Relaxed structures: Zn0.0625Cd0.9375Se/Hg0.0625Cd0.0625Mg0.875Se on Zn0.375Cd0.625Se(001)

Each layer is strained to the substrate's lattice, and an alloy is one quasirandom cell.

Bulk Hg0.0625Cd0.0625Mg0.875Se, strained in its (001) plane (1 Cd, 1 Hg, 14 Mg and 16 Se atoms), relaxed in r2SCAN+rVV10:
32
Lattice="8.4004 0 0 0 8.4004 0 0 0 11.9682" pbc="T T T"
Cd 0.009 0.001 0.737
Mg 4.174 0 0.731
Mg 0.025 4.199 0.735
Mg 4.175 4.202 0.732
Se 2.099 4.193 2.247
Se 6.301 4.282 2.175
Se 6.243 8.346 2.238
Se 2.147 8.389 2.296
Mg 2.099 2.103 3.738
Hg 6.291 2.139 3.764
Mg 2.1 6.276 3.755
Mg 6.301 6.295 3.763
Se 0 6.288 5.24
Se 4.2 6.297 5.237
Se 0.07 2.099 5.304
Se 4.119 2.106 5.312
Mg 4.201 4.226 6.74
Mg 4.2 8.377 6.738
Mg 8.399 8.374 6.739
Mg 0.01 4.212 6.757
Se 2.112 4.209 8.232
Se 6.298 4.202 8.224
Se 2.101 8.392 8.228
Se 6.299 8.397 8.228
Mg 2.124 2.1 9.699
Mg 6.295 2.101 9.713
Mg 2.108 6.302 9.714
Mg 6.293 6.298 9.715
Se 4.202 2.1 11.217
Se 0.013 2.151 11.164
Se 0.005 6.248 11.167
Se 4.195 6.303 11.211

A superlattice of the two layers (24 Cd, 2 Hg, 20 Mg, 48 Se and 2 Zn atoms), relaxed in r2SCAN:
96
Lattice="8.4004 0 0 0 8.4004 0 0 0 36.8457" pbc="T T T"
Cd 0.005 4.221 0.757
Cd 4.193 4.222 0.783
Zn 0.004 8.393 0.773
Cd 4.195 8.381 0.775
Se 1.986 8.39 2.245
Se 6.411 8.397 2.227
Se 6.304 4.204 2.344
Se 2.094 4.21 2.364
Cd 2.081 2.066 3.889
Cd 6.318 2.066 3.883
Cd 2.079 6.335 3.912
Cd 6.318 6.334 3.892
Se 4.202 2.091 5.471
Se 8.397 2.098 5.502
Se 4.204 6.309 5.481
Se 8.393 6.302 5.515
Cd 4.201 0.003 7.084
Cd 8.399 0.003 7.095
Cd 4.201 4.197 7.087
Cd 8.399 4.196 7.1
Se 2.1 0 8.676
Se 6.3 0.001 8.678
Se 2.094 4.199 8.702
Se 6.306 4.199 8.704
Cd 2.068 2.083 10.289
Cd 6.333 2.084 10.29
Cd 2.068 6.316 10.289
Cd 6.333 6.316 10.289
Se 4.201 2.096 11.83
Se 4.201 6.303 11.832
Se 0 1.987 11.943
Se 0 6.411 11.945
Zn -0.001 0 13.41
Cd 4.204 0 13.424
Cd 4.203 4.198 13.404
Cd 8.399 4.198 13.405
Se 1.988 0.004 14.878
Se 6.415 0 14.887
Se 2.106 4.194 14.983
Se 6.296 4.197 14.991
Cd 2.094 2.068 16.535
Cd 6.309 2.068 16.541
Cd 2.095 6.33 16.518
Cd 6.31 6.328 16.537
Se 0.004 2.143 18.147
Se 4.198 2.081 18.146
Se 0.012 6.246 18.128
Se 4.193 6.322 18.13
Mg 4.182 4.206 19.596
Mg 4.183 8.396 19.626
Mg 0.019 4.201 19.653
Cd 0.017 8.39 19.664
Se 2.115 4.202 21.134
Se 6.287 4.284 21.069
Se 6.237 8.331 21.145
Se 2.168 8.393 21.204
Mg 2.104 2.114 22.629
Hg 6.286 2.133 22.655
Mg 2.109 6.281 22.653
Mg 6.295 6.285 22.671
Se 0.004 6.295 24.133
Se 4.199 6.294 24.146
Se 0.073 2.102 24.191
Se 4.115 2.105 24.209
Mg 0.003 4.214 25.64
Mg 4.197 4.217 25.639
Mg 0.001 8.383 25.635
Mg 4.197 8.382 25.637
Se 2.105 4.206 27.111
Se 6.295 4.2 27.103
Se 2.101 8.395 27.12
Se 6.297 8.397 27.115
Mg 2.117 2.106 28.583
Mg 6.284 2.105 28.588
Mg 2.115 6.295 28.587
Mg 6.283 6.292 28.59
Se 0.003 2.16 30.028
Se 0.005 6.233 30.018
Se 4.198 2.114 30.094
Se 4.194 6.289 30.086
Cd 0.014 8.394 31.542
Mg 4.183 8.398 31.546
Mg 0.014 4.201 31.572
Mg 4.18 4.205 31.599
Se 6.316 4.289 33.032
Se 6.249 8.329 33.041
Se 2.077 4.203 33.097
Se 2.151 8.394 33.099
Mg 2.068 2.089 34.557
Hg 6.324 2.11 34.579
Mg 2.075 6.308 34.585
Mg 6.327 6.316 34.606
Se 4.197 6.295 36.005
Se 4.12 2.108 36.067
Se 0.006 6.421 36.111
Se 0.067 1.989 36.165
